Relaxed structures from a DFT study of Ti on Si's site at the C core of the basal 90° Shockley partial in SiC (P63mc)

They can include metastable forms and reference structures, such as a clean host or a free molecule. Learned potentials proposed many of the starting structures, and made any amorphous part.

The defect in the dipole's cell (C448Si447Ti, charge -1, net moment 1 μB), relaxed in r2SCAN:
896
Lattice="19.5304 -20.1947 -1.4829 17.7455 20.1947 1.5496 0 0 12.3107" pbc="T T T"
C 7.034 -2.949 -0.053
Si 5.347 -2.241 -0.077
C 19.1 -17.97 -0.025
Si 20.901 -17.347 -0.021
C 20.983 -15.452 0
C 15.688 -15.426 -0.01
Si 17.463 -14.803 -0.002
Si 22.778 -14.829 0.007
C 17.499 -12.909 0.016
C 22.815 -12.921 0.028
Si 15.737 -12.277 0.016
Si 21.042 -12.288 0.025
Si 26.389 -12.313 0.047
C 10.429 -10.417 0.024
C 15.737 -10.399 0.032
C 21.052 -10.392 0.041
Si 13.964 -9.78 0.031
Si 19.273 -9.761 0.04
C 8.649 -7.951 0.01
C 13.943 -7.904 0.047
Si 10.422 -7.353 0.037
C 31.812 -5.316 0.029
Si 6.948 -4.828 -0.017
Si 28.179 -4.574 0.036
C 33.733 -2.811 -0.001
C 28.169 -2.601 0.002
Si 31.966 -2.15 -0.019
C 26.399 -10.393 0.052
Si 24.619 -9.747 0.05
C 19.252 -7.865 0.056
C 24.616 -7.829 0.064
C 29.973 -7.822 0.051
Si 15.698 -7.262 0.054
Si 21.023 -7.231 0.063
Si 26.399 -7.176 0.066
C 10.419 -5.507 0.056
C 15.65 -5.383 0.073
C 20.97 -5.34 0.082
C 26.384 -5.255 0.079
Si 12.158 -4.835 0.067
Si 17.395 -4.73 0.08
Si 22.738 -4.693 0.091
C 12.13 -2.975 0.092
C 17.287 -2.839 0.1
C 22.624 -2.799 0.12
Si 10.377 -2.437 0.086
Si 15.49 -2.223 0.106
Si 20.795 -2.188 0.111
Si 26.226 -2.075 0.13
C 10.312 -0.636 0.125
C 15.283 -0.338 0.119
C 20.581 -0.304 0.129
Si 18.773 0.321 0.115
Si 13.442 0.257 0.163
Si 24.048 0.369 0.19
C 25.842 -0.22 0.298
C 29.62 -0.195 1.304
C 8.134 -0.485 1.38
C 2.917 -0.318 1.431
Si 4.75 0.288 1.402
Si 31.41 0.386 1.428
Si 18.244 -17.334 1.516
C 23.655 -15.471 1.544
C 18.327 -15.442 1.534
Si 14.833 -14.778 1.531
Si 20.111 -14.814 1.541
Si 7.771 -7.34 1.543
C 7.786 -5.485 1.531
C 4.437 -2.872 1.469
C 30.998 -2.758 1.533
Si 7.894 -2.323 1.493
Si 2.713 -2.212 1.468
Si 34.668 -2.185 1.532
Si 29.208 -2.05 1.501
C 34.876 -0.292 1.495
Si 36.68 0.332 1.511
C 4.935 2.183 1.453
C 31.585 2.274 1.501
Si 6.781 2.761 1.465
Si 33.359 2.881 1.517
Si 28.166 3.021 1.525
C 6.819 4.677 1.504
C 28.178 4.868 1.541
Si 29.948 5.45 1.54
C 12.206 9.781 1.548
Si 10.429 10.44 1.542
C 15.8 12.31 1.532
C 21.103 12.287 1.54
Si 17.585 12.932 1.532
Si 22.877 12.896 1.543
Si 12.242 12.976 1.529
C 17.644 14.825 1.513
C 22.918 14.774 1.524
Si 14.099 15.485 1.507
Si 19.436 15.454 1.512
C 19.552 17.349 1.485
Si 17.81 17.996 1.482
C 14.857 -12.896 1.551
C 20.151 -12.914 1.56
C 25.488 -12.942 1.581
Si 13.091 -12.272 1.551
Si 18.384 -12.284 1.559
Si 23.713 -12.295 1.572
C 13.088 -10.408 1.567
C 18.389 -10.396 1.575
C 23.725 -10.388 1.585
Si 11.313 -9.806 1.565
Si 16.614 -9.766 1.575
Si 21.943 -9.755 1.584
Si 27.291 -9.746 1.594
C 11.303 -7.946 1.576
C 16.59 -7.878 1.591
C 21.929 -7.851 1.599
C 27.296 -7.816 1.601
Si 13.055 -7.3 1.59
Si 18.353 -7.244 1.598
Si 23.707 -7.209 1.605
Si 29.08 -7.169 1.589
C 13.023 -5.432 1.614
C 18.298 -5.357 1.617
C 23.667 -5.31 1.624
C 29.092 -5.234 1.577
Si 9.546 -4.889 1.591
Si 14.757 -4.758 1.617
Si 20.055 -4.714 1.624
Si 30.924 -4.659 1.565
Si 25.446 -4.645 1.629
C 9.57 -3.046 1.63
C 14.663 -2.877 1.642
C 19.938 -2.822 1.647
Si 12.875 -2.264 1.648
Si 18.128 -2.203 1.643
C 10.454 2.203 1.594
C 15.937 2.198 1.631
C 21.25 2.229 1.638
C 26.43 2.39 1.636
Si 12.277 2.758 1.614
Si 17.697 2.834 1.627
Si 22.987 2.877 1.64
C 12.236 4.677 1.588
C 17.614 4.725 1.603
C 22.922 4.761 1.608
Si 8.626 5.291 1.551
Si 14.016 5.329 1.591
Si 19.378 5.364 1.602
Si 24.663 5.432 1.595
C 8.635 7.226 1.55
C 13.992 7.241 1.572
C 19.339 7.257 1.581
C 24.643 7.301 1.578
C 29.954 7.319 1.559
Si 12.203 7.865 1.564
Si 17.558 7.878 1.575
Si 22.869 7.896 1.58
Si 28.18 7.922 1.563
C 17.551 9.771 1.557
C 22.857 9.767 1.565
Si 15.776 10.408 1.55
Si 21.091 10.4 1.558
Si 26.398 10.383 1.568
C 25.353 -2.745 1.666
Si 23.488 -2.157 1.664
C 12.617 -0.425 1.692
C 17.926 -0.318 1.655
C 23.221 -0.279 1.715
Si 16.106 0.303 1.659
Si 21.42 0.338 1.673
Ti 10.409 0.162 1.836
Si 26.624 0.545 1.88
Si 28.832 0.548 2.807
Si 7.362 0.206 2.883
C 7.001 -2.986 3.02
Si 5.32 -2.252 3.01
C 5.522 -0.356 2.96
C 32.235 -0.263 2.981
Si 2.064 0.319 2.98
Si 34.034 0.348 3.029
C 7.648 2.112 3.021
C 2.236 2.212 2.999
C 29.008 2.394 3.043
Si 4.054 2.823 2.999
Si 30.767 2.943 3.047
Si 5.93 5.332 3.044
C 14.975 14.841 3.05
Si 16.778 15.466 3.048
C 16.892 17.363 3.025
C 19.1 -17.971 3.054
Si 20.899 -17.347 3.059
C 20.982 -15.452 3.078
C 15.688 -15.426 3.067
Si 17.463 -14.803 3.075
Si 22.776 -14.828 3.086
C 17.499 -12.909 3.094
C 22.814 -12.92 3.106
Si 15.737 -12.277 3.093
Si 21.042 -12.287 3.103
Si 26.387 -12.312 3.127
C 10.428 -10.417 3.101
C 15.737 -10.399 3.109
C 21.052 -10.391 3.119
C 26.398 -10.392 3.131
Si 13.963 -9.78 3.109
Si 19.273 -9.761 3.118
Si 24.619 -9.747 3.128
C 8.648 -7.951 3.087
C 13.943 -7.905 3.126
C 19.252 -7.865 3.134
C 24.616 -7.829 3.141
C 29.973 -7.822 3.129
Si 10.418 -7.349 3.111
Si 15.697 -7.26 3.133
Si 21.023 -7.231 3.14
Si 26.399 -7.176 3.143
C 10.407 -5.5 3.132
C 31.812 -5.316 3.107
Si 6.933 -4.847 3.056
Si 28.179 -4.575 3.114
C 33.734 -2.811 3.076
C 28.17 -2.601 3.079
Si 31.967 -2.15 3.058
C 34.203 2.239 3.054
Si 9.514 2.706 3.128
C 9.514 4.645 3.118
C 14.932 4.706 3.136
C 20.276 4.737 3.145
C 25.546 4.832 3.135
C 30.812 4.816 3.074
Si 11.315 5.295 3.119
Si 16.705 5.349 3.136
Si 22.03 5.382 3.142
Si 27.3 5.467 3.091
C 11.309 7.223 3.103
C 16.67 7.25 3.116
C 21.996 7.267 3.121
C 27.295 7.326 3.1
Si 9.529 7.867 3.091
Si 14.883 7.872 3.109
Si 20.219 7.884 3.117
Si 25.52 7.914 3.113
C 9.536 9.792 3.082
C 14.882 9.773 3.091
C 20.208 9.768 3.099
C 25.511 9.773 3.107
Si 13.105 10.417 3.085
Si 18.438 10.404 3.093
Si 23.739 10.39 3.101
C 13.126 12.33 3.07
C 18.458 12.3 3.074
C 23.742 12.263 3.086
Si 14.92 12.945 3.068
Si 20.236 12.921 3.075
C 20.29 14.809 3.055
Si 22.073 15.428 3.055
C 15.648 -5.38 3.154
C 20.97 -5.34 3.159
C 26.384 -5.255 3.157
Si 12.133 -4.809 3.151
Si 17.393 -4.728 3.159
Si 22.739 -4.693 3.168
C 12.066 -2.925 3.19
C 17.28 -2.837 3.18
C 22.624 -2.799 3.197
Si 10.287 -2.391 3.234
Si 15.478 -2.22 3.18
Si 20.795 -2.187 3.188
Si 26.226 -2.075 3.207
C 15.251 -0.335 3.206
C 20.58 -0.304 3.206
Si 13.388 0.26 3.212
Si 18.771 0.321 3.191
C 13.227 2.164 3.167
C 18.606 2.214 3.169
C 23.868 2.26 3.185
Si 15.005 2.808 3.16
Si 20.356 2.851 3.17
Si 25.57 2.971 3.173
Si 24.049 0.37 3.267
C 25.843 -0.22 3.375
C 9.684 -0.595 3.656
C 8.203 -0.591 4.301
C 29.62 -0.195 4.381
C 2.892 -0.319 4.527
Si 4.706 0.293 4.501
Si 31.41 0.386 4.506
C 4.918 2.187 4.542
C 17.997 19.891 4.534
Si 18.243 -17.334 4.594
C 23.652 -15.467 4.625
C 18.327 -15.442 4.612
Si 14.833 -14.778 4.609
Si 20.11 -14.813 4.619
C 14.857 -12.896 4.629
C 20.151 -12.913 4.638
Si 13.091 -12.272 4.629
Si 18.383 -12.284 4.636
C 13.087 -10.408 4.644
Si 11.313 -9.805 4.641
C 11.301 -7.944 4.65
Si 7.765 -7.351 4.622
C 7.773 -5.501 4.61
Si 30.924 -4.659 4.643
C 4.423 -2.882 4.555
C 30.998 -2.758 4.61
Si 7.848 -2.416 4.567
Si 2.703 -2.215 4.552
Si 34.668 -2.186 4.61
Si 29.208 -2.05 4.579
C 34.875 -0.292 4.574
Si 36.679 0.332 4.591
C 31.585 2.274 4.579
Si 6.761 2.775 4.551
Si 33.359 2.881 4.594
Si 28.166 3.021 4.603
C 6.811 4.686 4.589
C 28.178 4.868 4.619
Si 8.619 5.296 4.639
Si 29.948 5.45 4.618
C 8.633 7.228 4.632
C 13.991 7.24 4.65
C 29.954 7.319 4.637
Si 12.202 7.864 4.641
Si 28.18 7.922 4.64
C 12.206 9.78 4.626
C 17.55 9.771 4.634
C 22.857 9.767 4.641
Si 10.429 10.44 4.62
Si 15.776 10.407 4.627
Si 21.089 10.398 4.635
Si 26.397 10.383 4.645
C 15.8 12.31 4.609
C 21.099 12.283 4.617
Si 17.585 12.932 4.609
Si 22.872 12.889 4.62
Si 12.242 12.976 4.606
C 17.643 14.824 4.591
C 22.906 14.762 4.602
Si 14.099 15.485 4.585
Si 19.435 15.453 4.589
C 19.55 17.349 4.563
Si 17.808 17.995 4.559
C 25.486 -12.94 4.66
Si 23.711 -12.294 4.651
C 18.389 -10.396 4.653
C 23.725 -10.387 4.663
Si 16.614 -9.766 4.652
Si 21.942 -9.755 4.661
Si 27.291 -9.745 4.672
C 16.591 -7.878 4.669
C 21.929 -7.851 4.677
C 27.296 -7.816 4.679
Si 13.053 -7.295 4.663
Si 18.353 -7.243 4.675
Si 23.707 -7.209 4.683
Si 29.08 -7.169 4.667
C 13.017 -5.423 4.685
C 18.298 -5.357 4.694
C 23.667 -5.31 4.701
C 29.092 -5.234 4.654
Si 9.536 -4.922 4.679
Si 14.75 -4.751 4.693
Si 20.055 -4.714 4.701
Si 25.446 -4.645 4.706
C 9.532 -3.099 4.746
C 14.646 -2.859 4.718
C 19.938 -2.821 4.723
C 25.353 -2.745 4.743
Si 12.854 -2.257 4.732
Si 18.127 -2.201 4.718
Si 23.489 -2.157 4.74
C 17.924 -0.316 4.729
Si 16.102 0.307 4.73
Si 21.423 0.338 4.748
C 10.499 2.098 4.71
C 15.935 2.201 4.704
C 21.251 2.23 4.714
C 26.43 2.39 4.714
Si 12.295 2.765 4.699
Si 17.697 2.835 4.701
Si 22.987 2.877 4.717
C 12.233 4.673 4.667
C 17.614 4.725 4.679
C 22.922 4.761 4.685
Si 14.017 5.329 4.668
Si 19.378 5.364 4.679
Si 24.664 5.432 4.672
C 19.339 7.258 4.658
C 24.643 7.301 4.655
Si 17.558 7.878 4.652
Si 22.869 7.895 4.656
C 12.546 -0.377 4.799
C 23.223 -0.278 4.792
Si 10.66 0.191 4.957
Si 26.624 0.545 4.957
Si 7.453 0.192 5.886
Si 28.832 0.548 5.884
C 5.586 -0.363 6.003
C 19.098 -17.97 6.133
Si 20.897 -17.345 6.139
C 15.688 -15.426 6.145
Si 6.928 -4.862 6.141
C 6.988 -2.999 6.113
Si 5.318 -2.258 6.085
Si 31.966 -2.15 6.136
C 32.235 -0.263 6.059
Si 2.054 0.321 6.068
Si 34.033 0.348 6.107
C 7.672 2.103 6.073
C 2.231 2.214 6.082
C 34.203 2.239 6.132
C 29.008 2.394 6.12
Si 4.047 2.828 6.082
Si 30.767 2.943 6.125
Si 5.926 5.336 6.125
C 13.126 12.33 6.148
Si 14.92 12.945 6.145
C 14.975 14.841 6.127
C 20.285 14.805 6.134
Si 22.067 15.42 6.134
Si 16.778 15.465 6.126
C 16.892 17.363 6.104
C 20.98 -15.45 6.157
Si 17.462 -14.802 6.153
Si 22.774 -14.826 6.165
C 17.499 -12.909 6.172
C 22.813 -12.919 6.185
Si 15.736 -12.277 6.171
Si 21.041 -12.287 6.181
Si 26.388 -12.312 6.204
C 10.429 -10.418 6.178
C 15.736 -10.399 6.187
C 21.052 -10.391 6.196
C 26.399 -10.393 6.208
Si 13.963 -9.78 6.185
Si 19.273 -9.761 6.195
Si 24.619 -9.747 6.206
C 8.648 -7.955 6.166
C 13.942 -7.903 6.199
C 19.252 -7.865 6.211
C 24.616 -7.829 6.219
C 29.973 -7.821 6.206
Si 10.421 -7.359 6.191
Si 15.697 -7.259 6.208
Si 21.023 -7.231 6.218
Si 26.399 -7.176 6.221
C 10.413 -5.514 6.213
C 15.647 -5.377 6.227
C 20.971 -5.34 6.236
C 26.384 -5.255 6.234
C 31.812 -5.315 6.185
Si 12.137 -4.816 6.228
Si 17.393 -4.728 6.234
Si 22.739 -4.693 6.246
Si 28.179 -4.574 6.191
C 33.734 -2.811 6.155
C 28.17 -2.601 6.157
C 13.245 2.172 6.247
C 18.608 2.215 6.244
Si 9.537 2.693 6.209
Si 15.018 2.816 6.238
Si 20.357 2.851 6.247
C 9.522 4.632 6.19
C 14.935 4.711 6.213
C 20.277 4.738 6.222
C 25.546 4.832 6.212
C 30.812 4.815 6.152
Si 11.317 5.296 6.198
Si 16.708 5.352 6.213
Si 22.031 5.382 6.219
Si 27.3 5.466 6.168
C 11.309 7.223 6.181
C 16.671 7.252 6.194
C 21.996 7.268 6.198
C 27.295 7.325 6.177
Si 9.529 7.869 6.169
Si 14.884 7.872 6.186
Si 20.22 7.883 6.194
Si 25.52 7.913 6.19
C 9.537 9.793 6.16
C 14.882 9.773 6.169
C 20.207 9.767 6.177
C 25.511 9.772 6.185
Si 13.105 10.417 6.162
Si 18.438 10.403 6.17
Si 23.737 10.386 6.179
C 18.456 12.299 6.151
C 23.737 12.256 6.164
Si 20.233 12.918 6.152
C 12.076 -2.932 6.267
C 17.28 -2.836 6.254
C 22.625 -2.799 6.274
Si 10.306 -2.402 6.3
Si 15.48 -2.218 6.255
Si 20.797 -2.187 6.264
Si 26.226 -2.075 6.285
C 15.255 -0.334 6.275
C 20.584 -0.304 6.281
Si 13.418 0.277 6.305
Si 18.777 0.323 6.263
Si 24.049 0.37 6.345
C 23.868 2.26 6.263
Si 25.57 2.97 6.25
C 25.843 -0.22 6.453
C 9.875 -0.573 6.615
C 8.293 -0.56 7.308
C 29.62 -0.195 7.459
C 4.428 -2.877 7.634
Si 7.887 -2.394 7.622
Si 2.708 -2.214 7.63
C 2.92 -0.318 7.596
Si 4.752 0.291 7.564
Si 31.409 0.386 7.583
C 4.932 2.185 7.612
Si 6.778 2.766 7.618
C 19.546 17.347 7.646
Si 17.805 17.995 7.641
C 17.992 19.891 7.619
Si 18.242 -17.333 7.673
C 23.654 -15.47 7.7
C 18.326 -15.441 7.69
Si 14.833 -14.778 7.687
Si 20.109 -14.812 7.697
C 14.857 -12.896 7.706
C 20.15 -12.913 7.716
C 25.487 -12.942 7.736
Si 13.092 -12.274 7.706
Si 18.383 -12.284 7.714
Si 23.712 -12.295 7.728
C 13.089 -10.41 7.72
C 18.389 -10.395 7.73
C 23.725 -10.388 7.741
Si 11.314 -9.809 7.719
Si 16.614 -9.766 7.729
Si 21.942 -9.755 7.739
Si 27.291 -9.744 7.75
C 11.305 -7.951 7.728
C 16.591 -7.878 7.744
Si 7.768 -7.352 7.701
Si 13.056 -7.299 7.74
Si 29.08 -7.169 7.745
C 7.779 -5.5 7.69
C 29.092 -5.234 7.732
Si 30.924 -4.659 7.721
C 30.998 -2.758 7.688
Si 34.667 -2.185 7.689
Si 29.208 -2.05 7.656
C 34.873 -0.292 7.654
Si 36.676 0.333 7.672
C 31.585 2.274 7.656
Si 33.359 2.881 7.672
Si 28.166 3.02 7.681
C 6.817 4.68 7.661
C 12.239 4.676 7.745
C 28.178 4.868 7.696
Si 8.625 5.291 7.713
Si 14.021 5.332 7.746
Si 24.663 5.431 7.75
Si 29.948 5.45 7.695
C 8.634 7.226 7.707
C 13.993 7.242 7.728
C 19.341 7.258 7.736
C 24.643 7.3 7.733
C 29.954 7.318 7.714
Si 12.204 7.866 7.718
Si 17.559 7.88 7.73
Si 22.869 7.894 7.734
Si 28.18 7.921 7.717
C 12.207 9.781 7.703
C 17.551 9.771 7.712
C 22.856 9.765 7.72
Si 10.43 10.442 7.697
Si 15.776 10.408 7.705
Si 21.088 10.396 7.714
Si 26.397 10.38 7.723
C 15.799 12.31 7.687
C 21.097 12.281 7.695
Si 17.584 12.931 7.687
Si 22.869 12.884 7.699
Si 12.242 12.976 7.684
C 17.642 14.824 7.669
C 22.901 14.756 7.682
Si 14.099 15.485 7.663
Si 19.433 15.451 7.669
C 21.929 -7.851 7.754
C 27.296 -7.815 7.756
Si 18.353 -7.244 7.751
Si 23.707 -7.209 7.76
C 13.023 -5.428 7.76
C 18.299 -5.357 7.769
C 23.667 -5.31 7.779
Si 9.544 -4.921 7.753
Si 14.755 -4.753 7.77
Si 20.056 -4.714 7.778
Si 25.446 -4.645 7.784
C 9.557 -3.094 7.811
C 14.658 -2.862 7.793
C 19.941 -2.822 7.798
C 25.353 -2.745 7.821
Si 12.872 -2.26 7.809
Si 18.133 -2.202 7.792
Si 23.489 -2.157 7.818
C 17.936 -0.317 7.799
Si 16.125 0.309 7.798
Si 21.422 0.338 7.826
C 10.514 2.092 7.784
C 15.946 2.203 7.779
C 21.25 2.229 7.792
C 26.43 2.389 7.792
Si 12.308 2.77 7.778
Si 17.704 2.838 7.779
Si 22.987 2.877 7.795
C 17.617 4.727 7.757
C 22.922 4.761 7.763
Si 19.38 5.365 7.756
C 12.593 -0.374 7.876
C 23.222 -0.279 7.869
Si 10.712 0.189 8.02
Si 26.624 0.544 8.035
Si 7.515 0.206 8.962
Si 28.831 0.548 8.962
C 5.627 -0.358 9.071
C 32.233 -0.263 9.137
Si 2.071 0.321 9.14
C 7.692 2.109 9.145
C 19.1 -17.97 9.209
Si 20.9 -17.346 9.214
C 20.982 -15.45 9.233
C 15.688 -15.426 9.223
Si 17.462 -14.802 9.231
Si 22.777 -14.828 9.241
C 17.499 -12.909 9.249
Si 15.737 -12.278 9.248
C 8.649 -7.954 9.244
Si 6.94 -4.847 9.216
C 7.017 -2.973 9.179
C 33.733 -2.811 9.233
C 28.169 -2.601 9.235
Si 5.338 -2.25 9.158
Si 31.966 -2.15 9.214
Si 34.031 0.349 9.186
C 2.237 2.214 9.156
C 34.202 2.239 9.21
C 29.007 2.394 9.198
Si 4.056 2.825 9.156
Si 30.766 2.943 9.202
C 30.812 4.815 9.229
Si 5.93 5.332 9.2
Si 27.3 5.466 9.246
Si 9.53 7.871 9.245
C 9.537 9.795 9.236
C 14.883 9.774 9.246
Si 13.105 10.418 9.24
Si 18.438 10.404 9.248
C 13.126 12.331 9.225
C 18.457 12.299 9.23
C 23.739 12.257 9.242
Si 14.92 12.945 9.223
Si 20.234 12.918 9.231
C 14.974 14.841 9.206
C 20.287 14.806 9.212
Si 22.069 15.422 9.213
Si 16.778 15.465 9.205
C 16.891 17.362 9.183
C 22.814 -12.921 9.262
Si 21.042 -12.287 9.259
Si 26.388 -12.31 9.28
C 10.429 -10.418 9.256
C 15.737 -10.4 9.264
C 21.052 -10.391 9.274
C 26.398 -10.392 9.286
Si 13.964 -9.782 9.262
Si 19.273 -9.761 9.273
Si 24.619 -9.746 9.283
C 13.945 -7.907 9.276
C 19.252 -7.865 9.288
C 24.616 -7.829 9.297
C 29.973 -7.822 9.284
Si 10.424 -7.362 9.267
Si 15.699 -7.261 9.285
Si 21.023 -7.231 9.296
Si 26.399 -7.176 9.299
C 10.419 -5.519 9.284
C 15.652 -5.38 9.303
C 20.971 -5.34 9.314
C 26.384 -5.255 9.312
C 31.812 -5.316 9.263
Si 12.145 -4.824 9.304
Si 17.398 -4.73 9.311
Si 22.739 -4.693 9.323
Si 28.179 -4.574 9.269
C 12.097 -2.942 9.338
C 17.292 -2.839 9.329
Si 15.499 -2.221 9.33
Si 20.796 -2.188 9.342
C 15.302 -0.335 9.339
Si 18.776 0.322 9.343
C 13.263 2.176 9.32
C 18.608 2.215 9.323
C 23.867 2.26 9.341
Si 9.557 2.7 9.282
Si 15.029 2.821 9.316
Si 20.357 2.851 9.326
Si 25.569 2.97 9.328
C 9.529 4.637 9.262
C 14.941 4.715 9.29
C 20.277 4.738 9.3
C 25.545 4.831 9.29
Si 11.322 5.301 9.276
Si 16.712 5.355 9.291
Si 22.03 5.382 9.298
C 11.311 7.226 9.259
C 16.673 7.254 9.271
C 21.996 7.267 9.277
C 27.295 7.325 9.255
Si 14.886 7.874 9.264
Si 20.22 7.883 9.273
Si 25.52 7.913 9.268
C 20.207 9.767 9.256
C 25.511 9.771 9.263
Si 23.738 10.386 9.257
C 22.624 -2.799 9.352
Si 10.332 -2.408 9.365
Si 26.226 -2.075 9.363
C 20.583 -0.304 9.359
Si 13.492 0.28 9.363
Si 24.048 0.369 9.423
C 25.842 -0.22 9.531
C 9.934 -0.569 9.629
C 8.352 -0.546 10.398
C 29.619 -0.195 10.537
Si 4.774 0.292 10.638
Si 18.244 -17.333 10.749
C 4.441 -2.872 10.707
Si 7.917 -2.377 10.7
Si 2.717 -2.211 10.704
Si 29.208 -2.05 10.734
C 2.933 -0.317 10.668
C 34.875 -0.292 10.729
Si 36.679 0.333 10.746
Si 31.409 0.386 10.661
C 4.94 2.186 10.685
C 31.584 2.274 10.734
Si 6.786 2.761 10.695
C 6.82 4.678 10.734
C 17.643 14.824 10.747
Si 14.098 15.485 10.741
Si 19.435 15.453 10.747
C 19.55 17.349 10.723
Si 17.809 17.996 10.718
C 18.001 19.892 10.692
C 23.657 -15.471 10.776
C 18.327 -15.442 10.767
Si 14.833 -14.778 10.764
Si 20.11 -14.813 10.774
C 14.857 -12.896 10.784
C 20.151 -12.914 10.793
C 25.488 -12.943 10.813
Si 13.092 -12.273 10.784
Si 18.384 -12.284 10.792
Si 23.713 -12.296 10.805
C 13.089 -10.408 10.799
C 18.389 -10.396 10.808
C 23.725 -10.388 10.818
Si 11.314 -9.807 10.798
Si 16.614 -9.767 10.807
Si 21.943 -9.755 10.817
Si 27.291 -9.745 10.827
C 11.304 -7.948 10.808
C 16.59 -7.879 10.823
C 21.929 -7.851 10.832
C 27.296 -7.816 10.834
Si 7.767 -7.347 10.778
Si 13.058 -7.304 10.816
Si 18.353 -7.244 10.83
Si 23.707 -7.209 10.838
Si 29.079 -7.169 10.822
C 7.781 -5.494 10.766
C 13.031 -5.439 10.834
C 18.299 -5.358 10.848
C 29.092 -5.234 10.81
Si 9.549 -4.929 10.822
Si 14.762 -4.758 10.846
Si 30.924 -4.659 10.798
C 30.997 -2.758 10.766
Si 34.668 -2.185 10.766
C 10.539 2.102 10.84
Si 33.359 2.881 10.75
Si 28.166 3.021 10.758
C 12.246 4.683 10.821
C 17.617 4.726 10.835
C 22.921 4.761 10.841
C 28.178 4.868 10.774
Si 8.625 5.301 10.782
Si 14.025 5.335 10.825
Si 19.379 5.365 10.835
Si 24.663 5.431 10.828
Si 29.948 5.45 10.773
C 8.633 7.233 10.78
C 13.995 7.244 10.805
C 19.34 7.258 10.815
C 24.643 7.3 10.811
C 29.954 7.318 10.792
Si 12.205 7.867 10.796
Si 17.559 7.88 10.809
Si 22.869 7.895 10.813
Si 28.18 7.921 10.796
C 12.207 9.782 10.781
C 17.551 9.772 10.791
C 22.857 9.766 10.799
Si 10.43 10.441 10.775
Si 15.776 10.408 10.783
Si 21.089 10.398 10.792
Si 26.398 10.38 10.801
C 15.8 12.311 10.765
C 21.1 12.284 10.773
Si 17.585 12.932 10.765
Si 22.873 12.89 10.776
Si 12.242 12.976 10.762
C 22.911 14.765 10.758
C 23.666 -5.31 10.857
Si 20.056 -4.715 10.857
Si 25.446 -4.645 10.862
C 9.57 -3.113 10.863
C 14.679 -2.869 10.866
C 19.941 -2.822 10.878
C 25.353 -2.745 10.899
Si 12.9 -2.269 10.876
Si 18.132 -2.203 10.873
Si 23.488 -2.157 10.896
C 12.698 -0.379 10.897
C 17.936 -0.318 10.883
C 23.221 -0.279 10.948
Si 16.122 0.305 10.887
Si 21.42 0.338 10.905
C 15.942 2.201 10.862
C 21.25 2.229 10.871
C 26.43 2.389 10.869
Si 12.32 2.78 10.851
Si 17.701 2.836 10.859
Si 22.986 2.877 10.873
Si 10.88 0.204 10.968
Si 26.623 0.544 11.113
Si 28.831 0.548 12.04
Si 7.561 0.205 12.111
C 5.632 -0.354 12.15
C 32.234 -0.263 12.214
Si 2.07 0.32 12.21
C 7.697 2.117 12.223
C 2.239 2.213 12.231
Si 4.058 2.823 12.23
Si 34.033 0.349 12.262
C 34.203 2.239 12.287
C 29.007 2.395 12.276
Si 9.549 2.719 12.337
Si 30.766 2.943 12.28
C 9.523 4.655 12.322
C 30.812 4.816 12.307
Si 5.933 5.33 12.276
Si 27.3 5.466 12.324
C 11.312 7.228 12.335
C 16.672 7.252 12.349
C 27.295 7.326 12.333
Si 9.53 7.869 12.322
Si 14.885 7.873 12.343
Si 25.52 7.913 12.346
C 9.537 9.794 12.314
C 14.882 9.774 12.325
C 20.208 9.768 12.334
C 25.511 9.772 12.341
Si 13.105 10.418 12.318
Si 18.439 10.404 12.326
Si 23.738 10.388 12.335
C 13.126 12.331 12.303
C 18.459 12.3 12.307
C 23.74 12.26 12.319
Si 14.92 12.945 12.301
Si 20.237 12.921 12.308
C 14.975 14.841 12.283
C 20.292 14.809 12.289
Si 22.075 15.429 12.29
Si 16.778 15.466 12.282
C 16.891 17.363 12.259
C 13.244 2.164 12.405
C 18.606 2.214 12.403
C 23.867 2.26 12.419
Si 15.014 2.811 12.398
Si 20.356 2.85 12.404
Si 25.569 2.97 12.406
C 14.936 4.709 12.369
C 20.276 4.737 12.379
C 25.546 4.832 12.368
Si 11.32 5.303 12.351
Si 16.708 5.351 12.37
Si 22.03 5.382 12.376
C 21.996 7.268 12.355
Si 20.22 7.884 12.351
C 18.001 19.892 13.766
